Relaxed structures from a DFT study of gaseous GeMe2Cl2; name: dichlorodimethylgermane

They can include metastable forms and fragments. An ion may have rearranged or come apart. Learned potentials proposed many of the starting structures.

The neutral form of GeMe2Cl2 (2 C, 2 Cl, 1 Ge and 6 H atoms, singlet), relaxed in ωB97X-D3(BJ):
11
pbc="F F F"
Ge 0.184 -0.328 0.456
C 1.091 -0.395 -1.246
H 0.398 -0.73 -2.02
H 1.47 0.596 -1.502
H 1.925 -1.093 -1.184
C -1.341 0.843 0.623
H -1.039 1.873 0.428
H -1.741 0.771 1.634
H -2.112 0.548 -0.09
Cl 1.621 0.238 1.953
Cl -0.456 -2.323 0.947

The cation of GeMe2Cl2 (2 C, 2 Cl, 1 Ge and 6 H atoms, charge +1, doublet), relaxed in ωB97X-D3(BJ):
11
pbc="F F F"
Ge 0.393 -0.58 0.49
C 0.933 -0.383 -1.344
H 0.09 -0.608 -1.996
H 1.305 0.629 -1.505
H 1.736 -1.108 -1.505
C -1.263 0.965 0.691
H -0.685 1.852 0.444
H -1.523 0.808 1.735
H -1.942 0.57 -0.061
Cl 1.645 0.119 1.998
Cl -0.688 -2.265 1.053

The anion of GeMe2Cl2 (2 C, 2 Cl, 1 Ge and 6 H atoms, charge -1, doublet), relaxed in ωB97X-D3(BJ):
11
pbc="F F F"
Ge 0.274 -0.498 0.686
C 1.082 -0.442 -1.114
H 0.336 -0.75 -1.85
H 1.423 0.576 -1.317
H 1.936 -1.119 -1.169
C -1.254 0.752 0.684
H -0.89 1.758 0.467
H -1.744 0.754 1.659
H -1.973 0.432 -0.073
Cl 1.855 1.04 1.713
Cl -1.046 -2.503 0.313
